Relaxed structures: P63/mmc Ru2B3(10-11) on Fm-3m InTe(100)

3 cells of Ru2B3(10-11) on 6 of InTe(100), with [1-210] along [011]; the film is strained by +1.1% and +0.5% in the plane and −0.5% along its normal. The learned potential PET-MAD placed the film on the substrate, for up to three pairs of terminations. DFT then relaxed up to 6 Å on each side of the interface, with the rest of the substrate held and the rest of the film rigid, and the same atoms of each slab alone.

The interface (90 B, 24 In, 60 Ru and 24 Te atoms), relaxed in r2SCAN+rVV10:
198
Lattice="-8.7645 0 0 -4.3823 -13.1468 0 0 0 35.84" pbc="T T F"
Te -8.767 -8.769 6.56
Te -4.385 -8.769 6.56
Te -8.767 -4.387 6.56
Te -4.385 -4.387 6.56
Te -4.385 -0.005 6.56
Te -0.003 -0.005 6.56
In -10.959 -10.964 6.845
In -6.577 -10.964 6.845
In -6.577 -6.582 6.845
In -2.194 -6.582 6.845
In -6.577 -2.2 6.845
In -2.194 -2.2 6.845
In -8.763 -8.77 9.672
In -4.381 -8.77 9.672
In -8.763 -4.387 9.672
In -4.381 -4.387 9.672
In -8.763 -0.005 9.672
In -4.381 -0.005 9.672
Te -10.956 -10.959 9.857
Te -6.574 -10.959 9.857
Te -10.956 -6.577 9.857
Te -6.574 -6.577 9.857
Te -6.574 -2.195 9.857
Te -2.191 -2.195 9.857
In -10.91 -11.04 12.834
In -6.55 -11.067 12.884
Te -8.686 -8.833 12.942
In -10.942 -6.571 12.917
Te -8.748 -4.306 12.889
Te -13.105 -13.133 12.955
Te -4.455 -8.911 13.046
In -6.509 -6.502 12.993
Te -4.272 -4.23 12.975
In -6.535 -2.138 12.954
In -2.118 -2.12 12.971
Te -8.692 -13.136 13.159
Te -10.917 -10.853 15.889
In -8.739 -8.586 15.885
In -4.312 -8.838 16.006
Te -2.312 -6.699 16.008
In -8.86 -4.553 15.992
In -4.03 -4.183 16.07
Te -6.518 -2.21 16.169
Te -1.657 -2.047 16.186
Te -6.383 -6.26 16.392
Te -6.87 -11.09 16.533
In -12.417 -13.123 17.03
In -4.17 -0.832 16.957
B -10.327 -11.666 18.009
B -5.301 -11.711 18.003
B -8.628 -11.731 18.055
B -9.545 -8.112 18.262
Ru -10.968 -9.559 18.426
Ru -5.177 -9.6 18.412
Ru -8.117 -9.543 18.448
B -9.516 -5.095 18.361
B -6.623 -5.096 18.408
B -3.725 -5.109 18.469
Ru -2.246 -6.656 18.826
Ru -9.582 -2.984 18.782
Ru -6.607 -3.002 18.794
Ru -3.716 -3.043 18.849
Ru -8.076 -6.651 18.926
Ru -5.168 -6.64 18.955
B -3.694 -8.31 19.14
B -6.643 -8.319 19.201
B -8.088 -4.483 19.247
B -2.223 -4.517 19.247
B -5.184 -4.499 19.3
Ru -6.576 -0.19 19.407
Ru -0.788 -0.183 19.367
Ru -3.728 -0.235 19.479
B -10.974 -11.23 19.719
B -5.15 -11.239 19.735
B -8.103 -11.264 19.758
B -8.076 -1.774 19.776
B -2.232 -1.763 19.821
B -5.184 -1.781 19.857
B -10.959 -8.413 20.242
B -8.129 -8.414 20.294
B -5.154 -8.437 20.267
B -12.44 -12.152 20.413
B -6.628 -12.139 20.423
B -9.551 -12.145 20.494
Ru -3.689 -10.005 20.848
B -8.09 -5.631 20.8
B -5.165 -5.631 20.83
B -2.228 -5.63 20.78
Ru -9.541 -9.992 20.875
Ru -6.625 -10 20.857
Ru -8.086 -3.495 21.23
Ru -2.224 -3.502 21.247
Ru -3.692 -7.193 21.347
Ru -5.162 -3.501 21.264
Ru -9.547 -7.186 21.357
Ru -6.621 -7.195 21.377
B -9.541 -5.041 21.775
B -6.63 -5.039 21.784
B -3.685 -5.045 21.779
Ru -8.073 -0.717 21.794
Ru -5.159 -0.726 21.836
Ru -2.217 -0.716 21.799
B -12.454 -11.718 22.208
B -9.537 -11.713 22.24
B -6.61 -11.718 22.217
B -6.626 -2.275 22.316
B -3.68 -2.268 22.318
B -0.768 -2.27 22.315
B -9.536 -8.914 22.749
B -3.689 -8.919 22.746
B -6.613 -8.922 22.756
B -11.001 -12.642 22.875
B -8.07 -12.64 22.876
B -5.145 -12.639 22.869
Ru -10.995 -10.482 23.283
Ru -8.073 -10.482 23.283
Ru -5.152 -10.482 23.283
B -9.534 -6.148 23.273
B -6.612 -6.148 23.273
B -3.691 -6.148 23.273
Ru -9.534 -3.99 23.691
Ru -6.612 -3.99 23.691
Ru -3.691 -3.99 23.691
Ru -10.995 -7.694 23.82
Ru -8.073 -7.694 23.82
Ru -5.152 -7.694 23.82
B -8.073 -5.537 24.238
B -5.151 -5.537 24.238
B -2.23 -5.537 24.238
Ru -6.612 -1.202 24.228
Ru -3.691 -1.202 24.228
Ru -0.769 -1.202 24.228
B -10.995 -12.181 24.652
B -8.073 -12.181 24.652
B -5.152 -12.181 24.652
B -8.071 -2.772 24.766
B -5.15 -2.772 24.766
B -2.228 -2.772 24.766
B -10.995 -9.418 25.205
B -8.074 -9.418 25.205
B -5.152 -9.418 25.205
B -12.455 -13.115 25.301
B -9.534 -13.115 25.301
B -6.612 -13.115 25.301
Ru -9.535 -10.967 25.736
Ru -6.613 -10.967 25.736
Ru -3.692 -10.967 25.736
B -8.073 -6.639 25.736
B -5.152 -6.639 25.736
B -2.23 -6.639 25.736
Ru -8.072 -4.486 26.131
Ru -5.15 -4.486 26.131
Ru -2.229 -4.486 26.131
Ru -9.535 -8.185 26.27
Ru -6.613 -8.185 26.27
Ru -3.692 -8.185 26.27
Ru -8.072 -1.708 26.63
Ru -5.15 -1.708 26.63
Ru -2.229 -1.708 26.63
B -9.534 -6.03 26.707
B -6.612 -6.03 26.707
B -3.691 -6.03 26.707
B -12.453 -12.684 27.085
B -9.531 -12.684 27.085
B -6.609 -12.684 27.085
B -9.531 -3.255 27.25
B -6.61 -3.255 27.25
B -3.688 -3.255 27.25
B -6.609 -0.502 27.676
B -3.688 -0.502 27.676
B -0.766 -0.502 27.676
B -9.531 -9.992 27.829
B -6.61 -9.992 27.829
B -3.688 -9.992 27.829
Ru -10.991 -11.574 28.195
Ru -8.07 -11.574 28.195
Ru -5.148 -11.574 28.195
B -9.533 -7.125 28.279
B -6.612 -7.125 28.279
B -3.69 -7.125 28.279
Ru -10.995 -8.631 28.595
Ru -8.073 -8.631 28.595
Ru -5.152 -8.631 28.595
Ru -9.531 -4.975 28.6
Ru -6.61 -4.975 28.6
Ru -3.688 -4.975 28.6
B -8.072 -6.509 29.009
B -5.151 -6.509 29.009
B -2.229 -6.509 29.009
Ru -6.612 -2.13 29.055
Ru -3.691 -2.13 29.055
Ru -0.769 -2.13 29.055
B -8.07 -3.527 29.397
B -5.149 -3.527 29.397
B -2.227 -3.527 29.397
B -6.61 -0.056 29.388
B -3.688 -0.056 29.388
B -0.767 -0.056 29.388

The strained slab of P63/mmc Ru2B3(10-11) alone (90 B and 60 Ru atoms), relaxed in r2SCAN+rVV10:
150
Lattice="-8.7645 0 0 -4.3823 -13.1468 0 0 0 25.6" pbc="T T F"
B -10.244 -11.24 7.128
B -5.122 -11.622 7.219
B -3.721 -8.04 7.156
B -8.752 -11.97 7.315
B -6.681 -8.209 7.29
Ru -8.196 -9.648 7.521
Ru -5.151 -9.511 7.514
Ru -11.018 -9.428 7.564
B -9.507 -5.114 7.565
B -6.576 -5.104 7.559
B -3.659 -5.102 7.577
Ru -5.156 -6.689 7.98
Ru -8.055 -6.639 8.015
Ru -2.213 -6.613 8.029
Ru -9.472 -3.007 7.972
Ru -6.559 -3.018 7.975
Ru -3.649 -3.019 8.003
B -9.521 -8.252 8.226
B -8.034 -4.506 8.332
B -5.115 -4.535 8.331
B -2.19 -4.487 8.335
Ru -6.471 -0.105 8.404
Ru -0.713 -0.105 8.414
Ru -3.64 -0.227 8.538
B -7.984 -11.231 8.849
B -10.995 -11.148 8.805
B -7.981 -1.651 8.796
B -5.103 -11.152 8.905
B -5.121 -1.729 8.899
B -2.138 -1.732 8.853
B -7.99 -8.438 9.294
B -5.123 -8.422 9.347
B -10.978 -8.377 9.412
B -12.374 -12.116 9.463
B -9.486 -12.109 9.542
B -6.554 -12.135 9.518
B -8.011 -5.618 9.892
B -5.113 -5.626 9.887
B -2.204 -5.616 9.903
Ru -9.492 -9.969 9.969
Ru -6.574 -9.978 9.951
Ru -3.65 -9.962 9.958
Ru -8.02 -3.476 10.328
Ru -5.11 -3.479 10.345
Ru -2.177 -3.477 10.343
Ru -9.48 -7.16 10.45
Ru -6.571 -7.181 10.452
Ru -3.658 -7.173 10.469
B -9.482 -5.013 10.869
B -6.565 -5.025 10.866
B -3.652 -5.022 10.866
Ru -8 -0.68 10.85
Ru -5.106 -0.684 10.891
Ru -2.165 -0.695 10.89
B -12.402 -11.686 11.279
B -9.483 -11.684 11.314
B -6.558 -11.697 11.3
B -9.467 -2.231 11.388
B -6.566 -2.244 11.395
B -3.64 -2.247 11.395
B -9.486 -8.886 11.835
B -6.561 -8.891 11.826
B -3.647 -8.888 11.836
B -5.088 -12.614 11.944
B -10.948 -12.61 11.953
B -8.018 -12.61 11.953
Ru -10.944 -10.453 12.367
Ru -8.023 -10.453 12.367
Ru -5.101 -10.453 12.367
B -9.483 -6.118 12.357
B -6.562 -6.118 12.357
B -3.64 -6.118 12.357
Ru -9.484 -3.96 12.774
Ru -6.562 -3.96 12.774
Ru -3.64 -3.96 12.774
Ru -10.944 -7.664 12.904
Ru -8.023 -7.664 12.904
Ru -5.101 -7.664 12.904
B -8.023 -5.507 13.321
B -5.101 -5.507 13.321
B -2.18 -5.507 13.321
Ru -6.562 -1.173 13.311
Ru -3.641 -1.173 13.311
Ru -0.719 -1.173 13.311
B -10.944 -12.151 13.735
B -8.023 -12.151 13.735
B -5.101 -12.151 13.735
B -8.021 -2.742 13.85
B -5.1 -2.742 13.85
B -2.178 -2.742 13.85
B -10.945 -9.389 14.288
B -8.023 -9.389 14.288
B -5.102 -9.389 14.288
B -12.405 -13.085 14.385
B -9.483 -13.085 14.385
B -6.562 -13.085 14.385
Ru -12.406 -10.937 14.819
Ru -9.484 -10.937 14.819
Ru -6.563 -10.937 14.819
B -10.944 -6.609 14.819
B -8.023 -6.609 14.819
B -5.101 -6.609 14.819
Ru -8.021 -4.456 15.214
Ru -5.1 -4.456 15.214
Ru -2.178 -4.456 15.214
Ru -9.485 -8.155 15.353
Ru -6.563 -8.155 15.353
Ru -3.642 -8.155 15.353
Ru -8.022 -1.678 15.713
Ru -5.1 -1.678 15.713
Ru -2.179 -1.678 15.713
B -9.483 -6 15.79
B -6.562 -6 15.79
B -3.64 -6 15.79
B -12.402 -12.654 16.168
B -9.481 -12.654 16.168
B -6.559 -12.654 16.168
B -9.481 -3.225 16.334
B -6.559 -3.225 16.334
B -3.638 -3.225 16.334
B -6.559 -0.472 16.76
B -3.638 -0.472 16.76
B -0.716 -0.472 16.76
B -9.481 -9.963 16.912
B -6.56 -9.963 16.912
B -3.638 -9.963 16.912
Ru -10.941 -11.544 17.279
Ru -8.02 -11.544 17.279
Ru -5.098 -11.544 17.279
B -9.483 -7.095 17.363
B -6.561 -7.095 17.363
B -3.64 -7.095 17.363
Ru -10.944 -8.601 17.678
Ru -8.023 -8.601 17.678
Ru -5.101 -8.601 17.678
Ru -9.481 -4.946 17.684
Ru -6.56 -4.946 17.684
Ru -3.638 -4.946 17.684
B -8.022 -6.479 18.092
B -5.101 -6.479 18.092
B -2.179 -6.479 18.092
Ru -6.562 -2.1 18.139
Ru -3.64 -2.1 18.139
Ru -0.719 -2.1 18.139
B -8.02 -3.497 18.48
B -5.099 -3.497 18.48
B -2.177 -3.497 18.48
B -6.56 -0.026 18.471
B -3.638 -0.026 18.471
B -0.717 -0.026 18.471

The interface (90 B, 24 In, 60 Ru and 24 Te atoms), relaxed in r2SCAN+rVV10:
198
Lattice="-8.7645 0 0 -4.3823 -13.1468 0 0 0 38.4" pbc="T T F"
Te -8.767 -8.769 7.452
Te -4.385 -8.769 7.452
Te -8.767 -4.387 7.452
Te -4.385 -4.387 7.452
Te -4.385 -0.005 7.452
Te -0.003 -0.005 7.452
In -10.959 -10.964 7.737
In -6.577 -10.964 7.737
In -6.577 -6.582 7.737
In -2.194 -6.582 7.737
In -6.577 -2.2 7.737
In -2.194 -2.2 7.737
In -8.763 -8.77 10.564
In -4.381 -8.77 10.564
In -8.763 -4.387 10.564
In -4.381 -4.387 10.564
In -8.763 -0.005 10.564
In -4.381 -0.005 10.564
Te -10.956 -10.959 10.749
Te -6.574 -10.959 10.749
Te -10.956 -6.577 10.749
Te -6.574 -6.577 10.749
Te -6.574 -2.195 10.749
Te -2.191 -2.195 10.749
Te -4.418 -0.121 13.648
In -6.648 -11.109 13.715
Te -0.035 -0.057 13.666
In -10.91 -10.969 13.816
In -6.564 -6.527 13.947
In -2.238 -6.447 13.923
Te -8.796 -4.31 13.881
Te -4.443 -4.274 13.992
In -2.199 -2.193 13.957
Te -8.866 -8.76 14.182
Te -4.222 -8.789 14.201
In -6.682 -2.198 14.181
Te -10.94 -12.046 16.516
Te -6.433 -10.763 16.6
Te -2.486 -2.047 16.989
In -9.188 -8.882 17.075
In -3.745 -8.902 17.082
Te -6.513 -6.975 17.098
Te -2.091 -5.878 17.174
Te -6.988 -2.128 17.164
In -8.386 -12.922 17.426
In -8.302 -4.58 17.652
In -4.653 -4.192 17.671
In -0.504 -0.636 18.592
Ru -10.863 -10.546 18.693
Ru -7.94 -10.599 18.809
Ru -5.035 -10.629 18.807
Ru -10.857 -7.7 19.218
B -12.219 -12.018 19.332
B -9.487 -12.042 19.348
Ru -7.924 -7.742 19.321
Ru -5.04 -7.708 19.27
B -6.522 -12.081 19.361
B -2.108 -5.571 19.637
B -5.022 -5.579 19.71
B -9.414 -9.316 19.791
B -6.46 -9.323 19.795
B -3.559 -9.316 19.778
B -7.941 -5.618 19.762
B -9.413 -6.505 20.278
B -6.474 -6.475 20.307
B -3.56 -6.492 20.257
B -2.112 -2.801 20.341
B -7.905 -2.805 20.414
B -5.031 -2.798 20.447
B -7.877 -0.005 20.616
B -5.04 -0.046 20.567
B -2.129 -0.044 20.608
Ru -9.402 -4.358 20.711
Ru -3.555 -4.351 20.72
Ru -6.476 -4.353 20.788
Ru -12.307 -11.005 21.207
Ru -9.41 -11.007 21.208
Ru -6.481 -11.021 21.221
Ru -0.629 -1.597 21.242
Ru -6.478 -1.598 21.325
Ru -3.559 -1.604 21.288
B -10.843 -12.608 21.684
B -7.962 -12.617 21.652
B -5.011 -12.606 21.658
Ru -9.412 -8.216 21.705
Ru -6.473 -8.226 21.724
Ru -3.552 -8.215 21.691
B -9.405 -6.063 22.096
B -6.476 -6.076 22.125
B -3.555 -6.065 22.088
B -7.941 -9.765 22.241
B -5.013 -9.767 22.232
B -10.86 -9.766 22.252
B -9.405 -3.307 22.662
B -6.478 -3.305 22.724
B -3.558 -3.3 22.689
B -10.866 -6.993 22.772
B -7.946 -6.998 22.774
B -5.009 -6.999 22.773
Ru -7.943 -4.851 23.21
Ru -5.013 -4.853 23.214
Ru -2.098 -4.846 23.199
B -6.477 -0.513 23.196
B -3.558 -0.517 23.174
B -0.635 -0.515 23.162
Ru -10.859 -11.511 23.615
Ru -7.943 -11.513 23.601
Ru -5.015 -11.514 23.597
Ru -2.092 -2.065 23.741
Ru -7.945 -2.066 23.751
Ru -5.016 -2.069 23.763
B -12.324 -13.061 24.148
B -6.478 -13.062 24.142
Ru -10.863 -8.713 24.143
Ru -7.942 -8.715 24.141
Ru -5.011 -8.716 24.139
B -9.396 -13.062 24.152
B -10.86 -6.562 24.568
B -7.939 -6.562 24.568
B -5.017 -6.562 24.568
B -9.399 -10.276 24.691
B -6.478 -10.276 24.691
B -3.557 -10.276 24.691
B -7.939 -3.785 25.105
B -5.017 -3.785 25.105
B -2.096 -3.785 25.105
B -9.4 -7.5 25.229
B -6.478 -7.5 25.229
B -3.556 -7.5 25.229
B -7.939 -1.009 25.645
B -5.017 -1.009 25.645
B -2.095 -1.009 25.645
Ru -9.4 -5.344 25.655
Ru -6.478 -5.344 25.655
Ru -3.557 -5.344 25.655
Ru -12.32 -12.001 26.045
Ru -9.399 -12.001 26.045
Ru -6.477 -12.001 26.045
Ru -9.399 -2.55 26.191
Ru -6.478 -2.55 26.191
Ru -3.556 -2.55 26.191
Ru -9.399 -9.219 26.576
Ru -6.478 -9.219 26.576
Ru -3.556 -9.219 26.576
B -6.478 -0.408 26.634
B -3.557 -0.408 26.634
B -0.635 -0.408 26.634
B -9.399 -7.072 27.017
B -6.478 -7.072 27.017
B -3.556 -7.072 27.017
B -10.859 -10.77 27.127
B -7.937 -10.77 27.127
B -5.016 -10.77 27.127
B -9.401 -4.283 27.542
B -6.479 -4.283 27.542
B -3.558 -4.283 27.542
B -10.86 -8.004 27.683
B -7.938 -8.004 27.683
B -5.017 -8.004 27.683
Ru -7.94 -5.845 28.074
Ru -5.018 -5.845 28.074
Ru -2.097 -5.845 28.074
B -6.479 -1.469 28.165
B -3.558 -1.469 28.165
B -0.636 -1.469 28.165
Ru -10.858 -12.484 28.518
Ru -7.937 -12.484 28.518
Ru -5.015 -12.484 28.518
Ru -7.939 -3.072 28.587
Ru -5.017 -3.072 28.587
Ru -2.096 -3.072 28.587
Ru -10.86 -9.708 29.06
Ru -7.938 -9.708 29.06
Ru -5.017 -9.708 29.06
B -7.939 -0.903 29.259
B -5.018 -0.903 29.259
B -2.096 -0.903 29.259
B -12.318 -11.264 29.398
B -9.396 -11.264 29.398
B -6.474 -11.264 29.398
B -10.858 -7.588 29.523
B -7.937 -7.588 29.523
B -5.015 -7.588 29.523
B -9.399 -8.417 30.023
B -6.478 -8.417 30.023
B -3.556 -8.417 30.023
B -7.936 -4.738 30.111
B -5.014 -4.738 30.111
B -2.093 -4.738 30.111
Ru -9.399 -6.33 30.364
Ru -6.478 -6.33 30.364
Ru -3.556 -6.33 30.364
B -7.93 -2.029 30.496
B -5.008 -2.029 30.496
B -2.087 -2.029 30.496
Ru -9.399 -3.467 30.974
Ru -6.477 -3.467 30.974
Ru -3.556 -3.467 30.974

The strained slab of P63/mmc Ru2B3(10-11) alone (90 B and 60 Ru atoms), relaxed in r2SCAN+rVV10:
150
Lattice="-8.7645 0 0 -4.3823 -13.1468 0 0 0 25.6" pbc="T T F"
Ru -10.864 -10.607 6.704
Ru -7.942 -10.607 6.704
Ru -5.021 -10.607 6.704
B -12.322 -12.021 7.23
B -9.4 -12.02 7.229
B -6.477 -12.021 7.23
Ru -10.863 -7.772 7.308
Ru -7.942 -7.772 7.308
Ru -5.021 -7.772 7.308
B -9.404 -9.36 7.663
B -6.482 -9.36 7.663
B -3.561 -9.36 7.663
B -7.942 -5.683 7.671
B -5.02 -5.683 7.671
B -2.099 -5.683 7.671
B -9.402 -6.505 8.184
B -6.481 -6.505 8.184
B -3.559 -6.505 8.184
B -7.942 -2.857 8.267
B -5.02 -2.857 8.267
B -2.099 -2.857 8.267
B -7.942 -0.05 8.488
B -5.021 -0.05 8.488
B -2.099 -0.05 8.488
Ru -9.403 -4.374 8.639
Ru -6.481 -4.375 8.639
Ru -3.56 -4.375 8.639
Ru -12.326 -11.039 9.121
Ru -9.404 -11.039 9.121
Ru -6.483 -11.039 9.121
Ru -6.481 -1.614 9.164
Ru -3.56 -1.614 9.164
Ru -0.638 -1.614 9.164
B -10.864 -12.635 9.552
B -7.942 -12.635 9.552
B -5.021 -12.635 9.552
Ru -9.403 -8.247 9.638
Ru -6.482 -8.247 9.638
Ru -3.56 -8.247 9.638
B -9.404 -6.092 10.018
B -6.482 -6.092 10.018
B -3.561 -6.092 10.018
B -10.865 -9.79 10.154
B -7.943 -9.79 10.154
B -5.022 -9.79 10.154
B -9.405 -3.318 10.575
B -6.483 -3.318 10.576
B -3.562 -3.318 10.576
B -10.864 -7.013 10.689
B -7.943 -7.013 10.689
B -5.021 -7.013 10.689
Ru -7.943 -4.867 11.113
Ru -5.022 -4.867 11.113
Ru -2.1 -4.867 11.113
B -6.482 -0.546 11.066
B -3.56 -0.546 11.066
B -0.639 -0.546 11.066
Ru -10.864 -11.54 11.506
Ru -7.943 -11.54 11.506
Ru -5.021 -11.54 11.506
Ru -7.943 -2.086 11.648
Ru -5.021 -2.086 11.648
Ru -2.1 -2.086 11.648
B -12.325 -13.086 12.048
B -9.403 -13.086 12.048
B -6.482 -13.086 12.048
Ru -10.864 -8.74 12.048
Ru -7.943 -8.74 12.048
Ru -5.021 -8.74 12.048
B -10.864 -6.584 12.472
B -7.943 -6.584 12.472
B -5.021 -6.584 12.472
B -9.403 -10.298 12.595
B -6.482 -10.298 12.595
B -3.561 -10.298 12.595
B -7.943 -3.807 13.009
B -5.021 -3.807 13.009
B -2.1 -3.807 13.009
B -9.403 -7.522 13.133
B -6.482 -7.522 13.133
B -3.56 -7.522 13.133
B -7.942 -1.032 13.549
B -5.021 -1.032 13.549
B -2.099 -1.032 13.549
Ru -9.403 -5.366 13.559
Ru -6.482 -5.366 13.559
Ru -3.561 -5.366 13.559
Ru -12.324 -12.024 13.948
Ru -9.403 -12.024 13.948
Ru -6.481 -12.024 13.948
Ru -9.403 -2.573 14.095
Ru -6.482 -2.573 14.095
Ru -3.56 -2.573 14.095
Ru -9.403 -9.242 14.48
Ru -6.482 -9.242 14.48
Ru -3.56 -9.242 14.48
B -6.482 -0.43 14.537
B -3.561 -0.43 14.537
B -0.639 -0.43 14.537
B -9.403 -7.094 14.92
B -6.482 -7.094 14.92
B -3.56 -7.094 14.92
B -10.863 -10.792 15.031
B -7.941 -10.792 15.031
B -5.02 -10.792 15.031
B -9.405 -4.305 15.446
B -6.483 -4.305 15.446
B -3.562 -4.305 15.446
B -10.864 -8.026 15.587
B -7.942 -8.026 15.587
B -5.021 -8.026 15.587
Ru -7.944 -5.867 15.977
Ru -5.022 -5.867 15.977
Ru -2.101 -5.867 15.977
B -6.483 -1.491 16.068
B -3.562 -1.491 16.068
B -0.64 -1.491 16.068
Ru -10.862 -12.506 16.422
Ru -7.941 -12.506 16.422
Ru -5.019 -12.506 16.422
Ru -7.943 -3.095 16.491
Ru -5.021 -3.095 16.491
Ru -2.1 -3.095 16.491
Ru -10.864 -9.73 16.964
Ru -7.942 -9.73 16.964
Ru -5.021 -9.73 16.964
B -7.943 -0.926 17.162
B -5.022 -0.926 17.162
B -2.1 -0.926 17.162
B -12.322 -11.286 17.302
B -9.4 -11.286 17.302
B -6.479 -11.286 17.302
B -10.862 -7.611 17.426
B -7.941 -7.611 17.426
B -5.019 -7.611 17.426
B -9.403 -8.439 17.926
B -6.482 -8.439 17.926
B -3.56 -8.439 17.926
B -7.94 -4.76 18.015
B -5.018 -4.76 18.015
B -2.097 -4.76 18.015
Ru -9.403 -6.352 18.268
Ru -6.481 -6.352 18.268
Ru -3.56 -6.352 18.268
B -7.934 -2.051 18.4
B -5.013 -2.051 18.4
B -2.091 -2.051 18.4
Ru -9.403 -3.489 18.878
Ru -6.481 -3.489 18.878
Ru -3.56 -3.489 18.878
